Relaxed point defects in PrZn3P3 (P63/mmc)

Each is one defect in a periodic cell, named by the atoms that it adds and removes. Nearby atoms may have rearranged, and its site needn't be the most stable one. Unless it was free, the lattice is the bulk crystal's, which may come from another functional.

Pr in place of one P atom (P41Pr15Zn42, charge +4), loosely relaxed in r2SCAN:
98
Lattice="8.0626 6.9824 0 10.0782 -3.4912 0 4.0313 0 -20.1094" pbc="T T T"
Pr 12.112 -0.059 -20.083
Pr 16.111 -0.066 -20.079
Pr 14.121 3.445 -20.106
Pr 18.16 3.452 -20.066
Pr 12.103 6.922 -20.094
Pr 8.057 -0.067 -20.039
Pr 10.1 3.431 -20.049
P 10.086 -1.22 -18.307
P 14.11 -1.217 -18.317
P 8.058 2.297 -18.3
P 12.096 2.281 -18.318
P 16.124 2.28 -18.327
P 20.155 2.272 -18.326
P 14.097 5.763 -18.303
Zn 12.091 -2.367 -17.451
Zn 14.107 1.127 -17.453
Zn 6.038 1.122 -17.445
Zn 10.068 1.144 -17.448
Zn 18.127 1.142 -17.443
Zn 12.084 4.622 -17.443
Zn 16.114 4.617 -17.448
P 12.257 -2.711 -15.091
Zn 10.232 -1.539 -15.103
Zn 14.258 -1.545 -15.084
P 6.211 0.783 -15.074
P 10.244 0.789 -15.078
P 14.271 0.782 -15.083
Zn 8.211 1.949 -15.085
Zn 12.243 1.952 -15.093
Zn 16.268 1.957 -15.093
P 8.215 4.275 -15.073
P 12.249 4.277 -15.075
P 16.289 4.281 -15.075
Zn 10.218 5.438 -15.095
Zn 14.254 5.438 -15.1
Zn 12.063 -2.355 -12.727
Zn 6.016 1.143 -12.721
Zn 10.056 1.144 -12.717
Zn 14.079 1.148 -12.723
Zn 8.033 4.631 -12.717
Zn 12.072 4.622 -12.715
Zn 16.102 4.63 -12.717
P 14.075 -1.199 -11.861
P 8.037 2.287 -11.857
P 10.056 5.779 -11.855
P 6.027 -1.219 -11.837
P 10.059 -1.196 -11.847
P 12.086 2.291 -11.828
P 16.094 2.292 -11.834
Pr 4.014 -0.044 -10.131
Pr 8.046 -0.034 -10.084
Pr 12.061 -0.046 -10.105
Pr 6.036 3.424 -10.114
Pr 10.038 3.449 -10.079
Pr 14.1 3.447 -10.071
Pr 18.108 3.427 -10.1
P 8.004 4.595 -8.259
P 12.082 -2.383 -8.181
P 6.016 1.109 -8.235
P 10.038 1.141 -8.232
P 12.073 4.612 -8.187
P 16.121 4.621 -8.194
P 14.089 1.029 -8.058
Zn 6.052 -1.185 -7.484
Zn 10.085 -1.162 -7.435
Zn 4.043 2.13 -7.442
Zn 12.041 2.236 -7.428
Zn 8.017 2.284 -7.378
Zn 16.123 2.277 -7.415
Zn 9.92 5.738 -7.446
Zn 11.894 5.021 -5.67
Zn 12.361 -2.093 -5.489
Zn 8.359 -1.809 -5.396
P 6.159 -0.84 -5.049
P 10.394 -0.739 -5.013
Pr 14.081 0.839 -5.041
P 7.576 2.618 -5.027
P 11.886 2.691 -5.028
P 16.07 2.839 -5.025
P 9.973 6.139 -5.024
Zn 5.381 1.421 -4.915
Zn 9.703 1.494 -4.901
Zn 8.013 4.879 -4.576
Zn 13.934 3.879 -4.549
Zn 10.102 -1.255 -2.679
Zn 6.089 -1.174 -2.578
Zn 4.017 2.128 -2.57
Zn 8.035 2.238 -2.643
Zn 12.046 2.28 -2.604
Zn 16.144 2.317 -2.596
Zn 10.183 5.774 -2.647
P 14.117 1.033 -2.015
P 8.086 4.612 -1.889
P 8.081 -2.364 -1.82
P 2.033 1.101 -1.822
P 6.03 1.117 -1.824
P 10.062 1.11 -1.835
P 12.147 4.6 -1.825

Pr in place of one P atom (P41Pr15Zn42, charge +6), loosely relaxed in r2SCAN:
98
Lattice="8.0626 6.9824 0 10.0782 -3.4912 0 4.0313 0 -20.1094" pbc="T T T"
P 10.193 -1.198 -18.396
P 12.127 2.203 -18.394
P 20.175 2.19 -18.434
P 7.988 2.301 -18.444
P 16.206 2.305 -18.441
P 14.121 5.734 -18.423
Zn 18.102 1.058 -17.495
Zn 9.873 1.347 -17.492
Zn 12.1 4.637 -17.479
Zn 16.181 4.644 -17.53
Zn 6.595 0.753 -17.314
Zn 14.28 2.071 -17.201
Zn 19.426 3.977 -17.194
Pr 12.235 -0.13 -16.481
P 16.28 4.523 -15.15
P 12.256 -2.516 -15.056
P 6.265 0.986 -15.071
P 14.338 1.046 -15.073
P 18.32 1.041 -15.137
P 10.219 1.056 -15.087
P 12.279 4.516 -15.126
Zn 16.363 2.235 -14.723
Zn 8.164 2.265 -14.668
Zn 10.257 5.587 -14.727
Zn 14.26 5.645 -14.743
Zn 14.379 -1.384 -14.594
Zn 10.118 -1.313 -14.479
Zn 12.23 2.285 -14.469
Zn 8.074 4.611 -12.679
Zn 16.082 4.59 -12.679
Zn 12.109 4.663 -12.667
Zn 12.085 -2.424 -12.592
Zn 6.129 1.058 -12.621
Zn 10.078 1.124 -12.587
Zn 14.149 1.152 -12.6
P 14.127 -1.225 -12.002
P 6.057 -1.235 -11.862
P 10.077 -1.223 -11.924
P 8.088 2.275 -11.899
P 12.102 2.28 -11.92
P 16.147 2.276 -11.889
P 10.084 5.749 -11.885
Pr 4.051 -0.063 -10.026
Pr 8.068 -0.059 -10.01
Pr 12.113 -0.057 -10.02
Pr 6.07 3.437 -10.033
Pr 10.091 3.443 -10.01
Pr 14.133 3.439 -10.011
Pr 18.155 3.428 -10.018
P 12.12 -2.402 -8.281
P 6.066 1.091 -8.275
P 10.111 1.085 -8.277
P 14.135 1.079 -8.279
P 8.079 4.577 -8.269
P 12.116 4.58 -8.273
P 16.154 4.58 -8.268
Zn 6.078 -1.264 -7.437
Zn 10.117 -1.263 -7.43
Zn 14.134 -1.262 -7.44
Zn 8.092 2.234 -7.436
Zn 12.124 2.225 -7.432
Zn 16.152 2.229 -7.434
Zn 10.113 5.719 -7.429
Zn 7.938 -1.945 -5.167
Zn 11.969 -1.946 -5.168
Zn 5.92 1.546 -5.165
Zn 9.948 1.545 -5.166
Zn 13.979 1.543 -5.161
Zn 7.942 5.045 -5.167
Zn 11.97 5.034 -5.164
P 5.904 -0.776 -5.116
P 9.935 -0.777 -5.108
P 13.965 -0.777 -5.109
P 7.916 2.72 -5.109
P 11.948 2.713 -5.107
P 15.978 2.715 -5.101
P 9.937 6.208 -5.099
Zn 6.064 -1.287 -2.827
Zn 10.12 -1.263 -2.802
Zn 4.025 2.238 -2.811
Zn 8.102 2.235 -2.82
Zn 16.19 2.24 -2.807
Zn 12.132 2.253 -2.805
Zn 10.132 5.723 -2.798
P 6.039 1.106 -1.972
P 8.112 -2.402 -1.925
P 2.019 1.099 -1.897
P 10.111 1.089 -1.931
P 14.149 1.1 -1.931
P 8.094 4.576 -1.915
P 12.126 4.584 -1.927
Pr 7.972 0.005 -0.374
Pr 12.215 0.023 -0.283
Pr 3.997 -0.066 -0.157
Pr 10.144 3.409 -0.161
Pr 14.156 3.478 -0.176
Pr 8.084 6.804 -0.233
Pr 6.063 3.427 -0.141

Pr in place of one P atom (P41Pr15Zn42, charge +3, atomic moments summing to 0.5 μB), loosely relaxed in r2SCAN:
98
Lattice="8.0626 6.9824 0 10.0782 -3.4912 0 4.0313 0 -20.1094" pbc="T T T"
Pr 12.112 -0.057 -20.072
Pr 16.124 -0.073 -20.094
Pr 10.091 3.431 -20.069
Pr 14.121 3.451 -20.105
Pr 18.158 3.451 -20.073
Pr 12.12 6.927 -20.095
Pr 8.057 -0.055 -20.047
P 10.085 -1.222 -18.3
P 14.117 -1.213 -18.31
P 8.061 2.3 -18.301
P 12.097 2.287 -18.32
P 16.124 2.281 -18.331
P 20.155 2.275 -18.323
P 14.097 5.764 -18.299
Zn 12.091 -2.368 -17.45
Zn 10.073 1.14 -17.454
Zn 14.106 1.132 -17.458
Zn 16.111 4.615 -17.451
Zn 6.041 1.128 -17.445
Zn 18.128 1.145 -17.446
Zn 12.081 4.623 -17.447
P 12.264 -2.707 -15.085
Zn 10.234 -1.537 -15.098
Zn 14.263 -1.54 -15.086
P 6.217 0.787 -15.072
P 10.251 0.79 -15.08
P 14.278 0.786 -15.085
Zn 8.217 1.953 -15.088
Zn 12.248 1.955 -15.092
Zn 16.272 1.959 -15.092
P 8.223 4.279 -15.076
P 12.259 4.28 -15.075
P 16.295 4.281 -15.077
Zn 10.224 5.442 -15.091
Zn 14.26 5.444 -15.095
Zn 12.054 -2.354 -12.722
Zn 6.007 1.139 -12.716
Zn 10.055 1.146 -12.716
Zn 14.076 1.151 -12.722
Zn 8.026 4.628 -12.716
Zn 12.066 4.619 -12.712
Zn 16.096 4.628 -12.716
P 10.052 -1.194 -11.852
P 14.069 -1.195 -11.859
P 8.03 2.287 -11.858
P 10.051 5.776 -11.86
P 6.022 -1.222 -11.84
P 12.082 2.292 -11.824
P 16.088 2.293 -11.839
Pr 12.055 -0.052 -10.092
Pr 3.993 -0.038 -10.123
Pr 8.05 -0.034 -10.091
Pr 6.029 3.438 -10.099
Pr 14.101 3.444 -10.063
Pr 18.112 3.433 -10.099
Pr 10.03 3.45 -10.078
P 6.015 1.113 -8.272
P 8.004 4.598 -8.252
P 12.068 -2.381 -8.233
P 10.032 1.143 -8.232
P 12.066 4.62 -8.186
P 16.117 4.628 -8.191
P 14.086 1.046 -8.08
Zn 6.048 -1.166 -7.486
Zn 10.094 -1.163 -7.439
Zn 4.035 2.128 -7.406
Zn 12.041 2.238 -7.425
Zn 8.004 2.278 -7.376
Zn 16.116 2.28 -7.411
Zn 9.916 5.763 -7.444
Zn 11.894 5.012 -5.663
Zn 12.427 -2.076 -5.474
Zn 8.365 -1.823 -5.396
P 6.154 -0.848 -5.045
P 10.407 -0.747 -5.017
Pr 14.081 0.772 -5.038
P 7.547 2.603 -5.024
P 11.885 2.676 -5.03
P 16.072 2.823 -5.024
P 9.976 6.15 -5.027
Zn 5.307 1.401 -4.861
Zn 9.693 1.487 -4.898
Zn 13.943 3.853 -4.568
Zn 8.016 4.869 -4.595
Zn 10.12 -1.263 -2.68
Zn 6.096 -1.175 -2.577
Zn 4.039 2.128 -2.64
Zn 8.027 2.226 -2.642
Zn 12.049 2.287 -2.608
Zn 16.142 2.319 -2.6
Zn 10.178 5.778 -2.648
P 14.118 1.05 -1.989
P 8.085 4.609 -1.893
P 8.095 -2.36 -1.816
P 2.045 1.101 -1.809
P 6.044 1.107 -1.775
P 10.065 1.11 -1.836
P 12.145 4.609 -1.823

Pr in place of one P atom (P41Pr15Zn42, charge +5, atomic moments summing to 0.3 μB), loosely relaxed in r2SCAN:
98
Lattice="8.0626 6.9824 0 10.0782 -3.4912 0 4.0313 0 -20.1094" pbc="T T T"
P 10.166 -1.211 -18.385
P 12.116 2.233 -18.386
P 20.15 2.189 -18.426
P 7.989 2.295 -18.424
P 16.208 2.323 -18.431
P 14.111 5.737 -18.402
Zn 18.101 1.059 -17.501
Zn 9.891 1.338 -17.499
Zn 12.077 4.63 -17.492
Zn 16.163 4.656 -17.528
Zn 6.475 0.817 -17.361
Zn 14.274 2.057 -17.241
Zn 19.422 3.988 -17.223
Pr 12.313 -0.183 -16.575
P 12.275 -2.533 -15.068
P 6.269 0.988 -15.084
P 10.267 1.029 -15.112
P 14.352 1.041 -15.089
P 8.255 4.511 -15.135
P 12.294 4.51 -15.132
P 16.302 4.513 -15.145
Zn 14.276 5.648 -14.789
Zn 8.204 2.223 -14.744
Zn 16.375 2.222 -14.736
Zn 10.266 5.574 -14.741
Zn 14.385 -1.384 -14.589
Zn 10.152 -1.325 -14.517
Zn 12.248 2.268 -14.517
Zn 8.073 4.604 -12.692
Zn 16.085 4.596 -12.696
Zn 12.108 4.666 -12.684
Zn 12.08 -2.423 -12.61
Zn 6.127 1.062 -12.64
Zn 10.081 1.132 -12.623
Zn 14.145 1.156 -12.618
P 14.124 -1.223 -12
P 6.056 -1.229 -11.875
P 10.078 -1.216 -11.931
P 8.089 2.273 -11.909
P 12.104 2.284 -11.927
P 16.146 2.278 -11.896
P 10.082 5.752 -11.889
Pr 4.051 -0.059 -10.035
Pr 8.07 -0.06 -10.023
Pr 12.113 -0.055 -10.032
Pr 6.069 3.439 -10.045
Pr 10.094 3.443 -10.025
Pr 14.135 3.447 -10.023
Pr 18.153 3.437 -10.029
P 12.12 -2.396 -8.29
P 6.066 1.1 -8.288
P 10.11 1.091 -8.29
P 14.135 1.087 -8.292
P 8.082 4.583 -8.285
P 12.117 4.584 -8.282
P 16.153 4.585 -8.275
Zn 6.078 -1.251 -7.437
Zn 10.119 -1.256 -7.432
Zn 14.135 -1.249 -7.436
Zn 8.095 2.242 -7.434
Zn 12.123 2.225 -7.429
Zn 16.153 2.233 -7.43
Zn 10.111 5.722 -7.429
Zn 11.983 -1.956 -5.153
Zn 5.934 1.529 -5.151
Zn 11.972 5.027 -5.154
Zn 7.945 -1.962 -5.148
P 5.913 -0.791 -5.112
P 9.944 -0.793 -5.107
P 13.981 -0.793 -5.096
Zn 9.957 1.53 -5.122
Zn 13.984 1.529 -5.11
P 7.927 2.709 -5.103
P 11.957 2.704 -5.104
P 15.983 2.698 -5.094
Zn 7.944 5.034 -5.131
P 9.941 6.197 -5.097
Zn 6.048 -1.27 -2.8
Zn 10.126 -1.262 -2.787
Zn 4.031 2.24 -2.771
Zn 8.099 2.25 -2.792
Zn 16.16 2.245 -2.77
Zn 12.127 2.263 -2.778
Zn 10.105 5.74 -2.77
P 8.098 -2.399 -1.925
P 2.012 1.104 -1.878
P 6.046 1.101 -1.936
P 10.112 1.1 -1.936
P 14.114 1.092 -1.896
P 8.073 4.605 -1.878
P 12.107 4.597 -1.921
Pr 8.031 -0.033 -0.343
Pr 12.125 -0.01 -0.189
Pr 10.127 3.429 -0.155
Pr 14.144 3.479 -0.176
Pr 8.074 6.9 -0.153
Pr 3.998 -0.061 -0.14
Pr 6.044 3.428 -0.141

Pr in place of one Zn atom (P42Pr15Zn41, charge +1), loosely relaxed in r2SCAN:
98
Lattice="8.0626 6.9824 0 10.0782 -3.4912 0 4.0313 0 -20.1094" pbc="T T T"
Pr 8.004 0.006 -20.068
Pr 12.053 0.001 -20.096
Pr 16.06 0.016 -20.074
Pr 10.03 3.502 -20.095
Pr 18.084 3.515 -20.078
Pr 22.111 3.493 -20.074
P 10.026 -1.136 -18.315
P 14.048 -1.144 -18.313
P 16.063 2.349 -18.317
P 20.091 2.337 -18.314
P 8.01 2.355 -18.325
P 12.036 2.35 -18.337
P 14.05 5.828 -18.316
Zn 12.025 -2.286 -17.469
Zn 5.978 1.195 -17.477
Zn 10.017 1.208 -17.478
Zn 14.035 1.199 -17.464
Zn 18.067 1.19 -17.466
Zn 12.031 4.684 -17.466
Zn 16.058 4.678 -17.469
P 12.425 -2.454 -15.118
Zn 10.39 -1.282 -15.077
Zn 14.418 -1.288 -15.079
P 6.384 1.042 -15.133
P 10.411 1.042 -15.127
P 14.435 1.037 -15.114
Zn 8.374 2.214 -15.075
Zn 12.398 2.21 -15.08
Zn 16.422 2.208 -15.071
P 8.393 4.537 -15.118
P 12.426 4.533 -15.108
P 16.461 4.532 -15.123
Zn 10.388 5.697 -15.109
Zn 14.419 5.697 -15.078
Zn 6.032 1.24 -12.763
Zn 10.103 1.214 -12.751
Zn 16.123 4.733 -12.755
Zn 8.088 4.759 -12.753
Zn 12.098 -2.286 -12.738
Zn 14.083 1.237 -12.742
Zn 12.076 4.725 -12.732
P 8.101 2.391 -11.958
P 6.045 -1.063 -11.935
P 10.134 -1.131 -11.919
P 14.105 -1.115 -11.91
P 12.093 2.375 -11.892
P 16.131 2.411 -11.944
P 10.099 5.876 -11.868
Pr 16.175 0.075 -10.282
Pr 8.143 0.032 -10.212
Pr 14.114 3.616 -10.179
Pr 10.111 3.537 -10.094
Pr 18.161 3.537 -10.078
Pr 12.148 0.024 -10.037
Pr 4.036 0.076 -10.02
P 6.22 1.169 -8.445
P 14.169 1.365 -8.442
P 8.074 -2.217 -8.293
P 10.166 1.199 -8.284
P 8.018 4.658 -8.272
P 12.1 4.72 -8.278
P 12.089 -2.304 -8.225
Zn 6.057 -1.067 -7.451
Zn 10.109 -1.121 -7.465
Zn 8.222 2.275 -7.522
Zn 16.138 2.536 -7.525
Zn 10.047 5.832 -7.455
Zn 12.189 2.393 -7.443
Pr 5.343 3.115 -6.585
Zn 11.794 -2.428 -5.383
P 5.735 -1.301 -5.065
Zn 9.775 1.033 -5.107
P 7.709 2.199 -5.061
P 11.752 2.224 -5.068
P 15.774 2.165 -5.064
Zn 15.826 4.548 -5.113
P 9.767 -1.297 -5.035
Zn 11.782 4.559 -5.034
P 9.77 5.721 -5.032
P 3.64 2.165 -4.714
Zn 7.805 4.577 -4.705
Zn 5.737 0.947 -4.402
Zn 13.694 1.092 -4.424
Zn 10.058 -1.176 -2.663
Zn 10.072 5.893 -2.659
Zn 6.015 -1.259 -2.643
Zn 8.048 2.328 -2.622
Zn 11.963 2.394 -2.64
Zn 16.097 2.363 -2.622
Zn 3.906 2.301 -2.428
P 8.023 -2.326 -1.808
P 6.007 1.156 -1.818
P 10.025 1.167 -1.816
P 14.05 1.203 -1.818
P 8.019 4.666 -1.85
P 12.043 4.68 -1.8
P 1.929 1.164 -1.698
Pr 10.031 3.498 0.001

Zn in place of one P atom (P41Pr14Zn43, charge +1), loosely relaxed in r2SCAN:
98
Lattice="8.0626 6.9824 0 10.0782 -3.4912 0 4.0313 0 -20.1094" pbc="T T T"
Pr 14.078 -3.434 -20.097
Pr 8.009 0.084 -20.08
Pr 12.032 0.071 -20.096
Pr 16.082 0.061 -20.06
Pr 10.038 3.557 -20.07
Pr 14.062 3.561 -20.087
Pr 18.097 3.586 -20.047
P 10.017 -1.091 -18.278
P 14.041 -1.116 -18.29
P 8.005 2.391 -18.275
P 12.046 2.379 -18.293
P 16.065 2.388 -18.277
P 20.112 2.384 -18.283
P 14.05 5.874 -18.291
Zn 12.036 4.701 -17.452
Zn 12.019 -2.274 -17.449
Zn 5.968 1.21 -17.446
Zn 10.018 1.225 -17.445
Zn 14.041 1.205 -17.448
Zn 18.078 1.22 -17.443
Zn 16.052 4.713 -17.445
P 12.412 -2.25 -15.08
Zn 6.341 -1.097 -15.092
Zn 10.384 -1.086 -15.09
Zn 14.41 -1.098 -15.092
P 6.365 1.239 -15.075
P 10.399 1.248 -15.072
P 14.432 1.237 -15.075
P 18.456 1.244 -15.073
Zn 8.359 2.399 -15.089
Zn 12.397 2.395 -15.086
Zn 16.423 2.407 -15.094
P 12.409 4.73 -15.075
P 16.446 4.741 -15.076
Zn 10.374 5.889 -15.098
Zn 12.041 -2.403 -12.722
Zn 5.992 1.091 -12.714
Zn 10.013 1.1 -12.713
Zn 14.041 1.097 -12.719
Zn 7.998 4.592 -12.717
Zn 12.035 4.584 -12.718
Zn 16.064 4.584 -12.717
P 6 -1.253 -11.861
P 10.042 -1.241 -11.872
P 14.063 -1.246 -11.866
P 12.045 2.246 -11.862
P 8.01 2.257 -11.864
P 16.073 2.251 -11.871
P 10.034 5.743 -11.865
Pr 4.001 -0.08 -10.098
Pr 8.036 -0.093 -10.11
Pr 12.082 -0.084 -10.081
Pr 5.99 3.415 -10.081
Pr 10.039 3.414 -10.099
Pr 14.08 3.381 -10.072
Pr 18.085 3.401 -10.11
P 12.039 -2.437 -8.258
P 6.039 1.057 -8.277
P 10.06 1.095 -8.285
P 12.061 4.547 -8.274
P 8.012 4.583 -8.283
P 16.09 4.555 -8.272
P 14.082 1.02 -8.209
Zn 6.016 -1.34 -7.462
Zn 9.954 -1.195 -7.464
Zn 8.117 2.293 -7.462
Zn 10.032 5.629 -7.458
Zn 4.007 2.147 -7.422
Zn 12.113 2.207 -7.407
Zn 16.052 2.212 -7.406
Zn 11.891 -2.46 -5.726
Zn 6.097 1.044 -5.74
Zn 12.065 4.603 -5.103
Zn 8.03 -2.376 -5.032
P 6 -1.169 -5.033
P 10.07 -1.179 -5.033
Zn 9.934 1.163 -5.032
P 11.994 2.257 -5.006
P 16.021 2.259 -5.002
Zn 3.961 2.354 -4.976
P 7.904 2.351 -5.039
Zn 8.007 4.684 -4.968
P 10.064 5.818 -5.025
Zn 14.011 1.262 -4.24
Zn 5.999 -1.073 -2.627
Zn 10.077 -1.13 -2.619
Zn 7.98 2.345 -2.623
Zn 16.157 2.435 -2.573
Zn 3.981 2.488 -2.557
Zn 11.966 2.454 -2.579
Zn 10.046 5.927 -2.612
P 8.028 -2.242 -1.791
P 10.021 1.22 -1.791
P 2.001 1.263 -1.787
P 5.969 1.253 -1.804
P 8.037 4.71 -1.801
P 12.048 4.742 -1.782
P 14.062 1.295 -1.722

Zn in place of one P atom (P41Pr14Zn43, charge +3), loosely relaxed in r2SCAN:
98
Lattice="8.0626 6.9824 0 10.0782 -3.4912 0 4.0313 0 -20.1094" pbc="T T T"
Pr 14.102 -3.487 -20.075
Pr 8.074 -0.009 -20.067
Pr 12.126 0.002 -20.067
Pr 16.144 0.027 -20.067
Pr 10.107 3.518 -20.058
Pr 14.121 3.509 -20.069
Pr 18.166 3.484 -20.101
P 10.088 -1.143 -18.33
P 14.127 -1.139 -18.316
P 8.078 2.347 -18.317
P 12.108 2.34 -18.309
P 16.149 2.348 -18.309
P 20.18 2.351 -18.315
P 14.127 5.857 -18.311
Zn 12.112 -2.283 -17.458
Zn 18.168 1.202 -17.45
Zn 16.149 4.696 -17.451
Zn 6.066 1.211 -17.444
Zn 10.089 1.203 -17.445
Zn 14.135 1.206 -17.443
Zn 12.124 4.687 -17.446
P 12.044 -2.69 -15.106
Zn 10.028 -1.526 -15.069
Zn 14.059 -1.52 -15.056
P 5.991 0.8 -15.088
P 10.019 0.8 -15.088
P 14.052 0.804 -15.091
Zn 8.005 1.969 -15.082
Zn 12.033 1.963 -15.079
Zn 16.074 1.964 -15.085
P 8.01 4.292 -15.097
P 12.041 4.289 -15.093
P 16.074 4.289 -15.091
Zn 10.028 5.457 -15.075
Zn 14.057 5.454 -15.072
Zn 12.12 -2.268 -12.736
Zn 6.076 1.218 -12.73
Zn 10.105 1.211 -12.724
Zn 14.143 1.219 -12.731
Zn 8.09 4.699 -12.734
Zn 12.12 4.708 -12.731
Zn 16.155 4.695 -12.726
P 6.076 -1.143 -11.879
P 10.103 -1.129 -11.873
P 14.135 -1.118 -11.876
P 8.082 2.361 -11.872
P 12.128 2.357 -11.874
P 16.155 2.355 -11.853
P 10.094 5.858 -11.888
Pr 4.055 0.015 -10.141
Pr 8.08 0.019 -10.089
Pr 12.109 0.017 -10.105
Pr 6.086 3.498 -10.101
Pr 10.111 3.519 -10.106
Pr 14.129 3.525 -10.094
Pr 18.176 3.519 -10.091
P 6.052 1.188 -8.254
P 10.085 1.176 -8.292
P 12.128 4.684 -8.281
P 16.16 4.689 -8.256
P 12.159 -2.294 -8.22
P 8.116 4.67 -8.222
P 14.13 1.17 -8.104
Zn 14.162 -1.161 -7.519
Zn 6.067 -1.146 -7.451
Zn 11.972 2.405 -7.459
Zn 16.225 2.388 -7.485
Zn 10.151 5.84 -7.479
Zn 10.153 -1.156 -7.439
Zn 8.068 2.266 -7.433
Zn 14.073 1.827 -5.695
Zn 8.028 4.93 -5.456
Zn 3.909 0.842 -5.39
Zn 8.044 -2.094 -5.097
P 5.979 -0.897 -5.05
P 10.003 -0.863 -5.063
P 7.976 2.653 -5.058
Zn 9.965 1.449 -4.972
P 11.998 2.548 -5.022
P 16.122 2.574 -5.003
P 10.111 6.08 -5.045
Zn 12.097 4.824 -4.635
Zn 6.174 1.376 -4.414
Zn 11.677 -2.221 -4.332
Zn 6.085 -1.205 -2.614
Zn 9.957 -1.073 -2.598
Zn 4.047 2.345 -2.601
Zn 12.158 2.26 -2.641
Zn 16.147 2.298 -2.645
Zn 8.175 2.423 -2.629
Zn 10.066 5.743 -2.606
P 14.145 1.126 -1.877
P 2.042 1.19 -1.911
P 6.058 1.198 -1.906
P 8.072 -2.323 -1.802
P 10.102 1.197 -1.794
P 12.115 4.646 -1.836
P 8.078 4.685 -1.785

Zn in place of one P atom (P41Pr14Zn43, charge -1), loosely relaxed in r2SCAN:
98
Lattice="8.0626 6.9824 0 10.0782 -3.4912 0 4.0313 0 -20.1094" pbc="T T T"
Pr 8.061 0.002 -20.101
Pr 10.067 3.482 -20.095
Pr 14.097 3.498 -20.101
Pr 12.064 0.008 -20.024
Pr 16.132 0.004 -20.007
Pr 12.084 6.964 -20.013
P 9.99 -1.14 -18.284
P 8.109 2.294 -18.29
P 20.093 2.274 -18.294
P 12.083 2.393 -18.29
P 16.158 2.372 -18.284
P 14.106 5.756 -18.305
Zn 14.084 -1.17 -18.022
Zn 11.972 -2.363 -17.627
Zn 6.101 1.112 -17.599
Zn 14.107 1.237 -17.602
Zn 18.11 1.121 -17.483
Zn 10.104 1.19 -17.479
Zn 12.056 4.682 -17.487
Zn 16.093 4.66 -17.477
Zn 10.163 -1.175 -15.284
Zn 12.192 2.306 -15.279
Zn 16.203 2.324 -15.283
Zn 10.175 5.809 -15.259
P 12.21 -2.32 -15.177
Zn 8.156 2.321 -15.22
Zn 14.193 5.821 -15.216
P 6.145 1.173 -15.13
P 10.182 1.161 -15.071
P 14.212 1.151 -15.129
P 18.239 1.174 -15.073
P 12.198 4.645 -15.079
P 16.219 4.659 -15.066
Zn 14.214 -1.168 -15.019
Zn 12.067 -2.317 -12.749
Zn 6.064 1.156 -12.72
Zn 10.077 1.177 -12.694
Zn 14.106 1.217 -12.729
Zn 8.045 4.655 -12.694
Zn 12.084 4.67 -12.699
Zn 16.12 4.655 -12.689
P 6.046 -1.162 -11.851
P 10.077 -1.158 -11.855
P 14.105 -1.155 -11.888
P 10.069 5.83 -11.863
P 8.059 2.326 -11.849
P 12.094 2.339 -11.849
P 16.121 2.332 -11.844
Pr 4.032 0.003 -10.075
Pr 8.067 -0.001 -10.057
Pr 12.091 0.006 -10.074
Pr 16.13 0.005 -10.068
Pr 10.077 3.499 -10.063
Pr 14.11 3.499 -10.055
Pr 18.141 3.495 -10.058
P 12.101 -2.319 -8.264
P 6.05 1.169 -8.262
P 10.084 1.165 -8.26
P 14.113 1.166 -8.257
P 8.067 4.657 -8.257
P 12.096 4.661 -8.263
P 16.127 4.656 -8.256
Zn 6.054 -1.161 -7.419
Zn 10.078 -1.173 -7.417
Zn 14.119 -1.163 -7.42
Zn 8.073 2.321 -7.417
Zn 12.099 2.327 -7.424
Zn 16.127 2.325 -7.412
Zn 10.086 5.823 -7.425
Zn 12.012 -2.32 -4.962
P 5.962 -1.164 -5.022
P 9.987 -1.168 -5.017
Zn 5.968 1.171 -4.969
Zn 10.003 1.166 -4.965
Zn 14.03 1.173 -4.965
P 3.943 2.326 -5.011
P 7.978 2.319 -5.009
P 12.005 2.325 -5.02
P 16.04 2.319 -5.006
Zn 7.988 4.654 -4.957
Zn 12.019 4.662 -4.957
P 9.992 5.815 -5.021
Zn 7.982 -2.327 -4.898
Zn 6.063 -1.175 -2.607
Zn 10.072 -1.168 -2.592
Zn 4.013 2.318 -2.598
Zn 8.062 2.309 -2.591
Zn 12.086 2.305 -2.608
Zn 16.142 2.319 -2.593
Zn 10.082 5.829 -2.604
P 8.073 -2.324 -1.78
P 6.052 1.149 -1.768
P 10.076 1.138 -1.752
P 1.992 1.175 -1.762
P 14.089 1.153 -1.771
P 8.074 4.661 -1.777
P 12.097 4.655 -1.802
Pr 14.104 3.472 0.001
